Relaxed surfaces of CdZn2Ni3Al12 (P4/mmm)

Miller indices refer to the conventional cell with roughly a = 4.0 Å, c = 18.3 Å. A slab's termination, or an adsorbate's site, needn't be the most stable one. Unless it was free, the lattice is the bulk crystal's, which may come from another functional.

A (001) slab (24 Al, 2 Cd, 6 Ni and 4 Zn atoms), relaxed in r2SCAN with the first 18 atoms held:
36
Lattice="5.7084 0 0 0 5.7084 0 0 0 30.78" pbc="T T F"
Zn 2.854 0 11.471
Zn 0 2.854 11.471
Al 1.427 1.427 13.067
Al 4.281 1.427 13.067
Al 1.427 4.281 13.067
Al 4.281 4.281 13.067
Ni 0 0 14.422
Ni 2.854 2.854 14.422
Al 1.427 1.427 15.778
Al 4.281 1.427 15.778
Al 1.427 4.281 15.778
Al 4.281 4.281 15.778
Zn 2.854 0 17.373
Zn 0 2.854 17.373
Al 1.427 1.427 18.965
Al 4.281 1.427 18.965
Al 1.427 4.281 18.965
Al 4.281 4.281 18.965
Al 1.813 1.041 7.292
Al 4.667 1.813 7.292
Al 1.041 3.896 7.292
Al 3.896 4.667 7.292
Ni 0 0 8.445
Ni 2.854 2.854 8.445
Al 4.256 1.402 9.894
Al 1.402 1.453 9.894
Al 1.453 4.307 9.894
Al 4.307 4.256 9.894
Ni 0 0 20.359
Ni 2.854 2.854 20.359
Al 1.427 1.427 21.679
Al 4.281 1.427 21.679
Al 1.427 4.281 21.679
Al 4.281 4.281 21.679
Cd 2.854 0 23.644
Cd 0 2.854 23.644

A (001) slab (24 Al, 2 Cd, 6 Ni and 4 Zn atoms), relaxed in r2SCAN:
36
Lattice="4.0364 0 0 0 8.0729 0 0 0 32.7151" pbc="T T F"
Cd 2.018 2.018 7.257
Al 0 2.018 9.104
Al 2.018 4.211 9.095
Al 0 6.055 9.131
Al 2.018 7.898 9.095
Ni 0 4.04 10.408
Ni 0 8.07 10.408
Al 2.018 0.003 11.79
Al 0 2.018 11.8
Al 2.018 4.033 11.79
Al 0 6.055 11.819
Zn 2.018 2.018 13.392
Zn 2.018 6.055 13.396
Al 0 2.018 14.997
Al 2.018 4.04 14.996
Al 0 6.055 14.992
Al 2.018 8.069 14.996
Ni 0 0 16.358
Ni 0 4.036 16.358
Al 2.018 0.004 17.719
Al 0 2.018 17.724
Al 2.018 4.033 17.719
Al 0 6.055 17.718
Zn 2.018 2.018 19.319
Zn 2.018 6.055 19.324
Al 0 2.018 20.896
Al 2.018 4.04 20.925
Al 0 6.055 20.915
Al 2.018 8.069 20.925
Ni 0 0.003 22.307
Ni 0 4.033 22.307
Al 2.018 0.175 23.62
Al 0 2.018 23.584
Al 2.018 3.862 23.62
Al 0 6.055 23.611
Cd 2.018 6.055 25.459
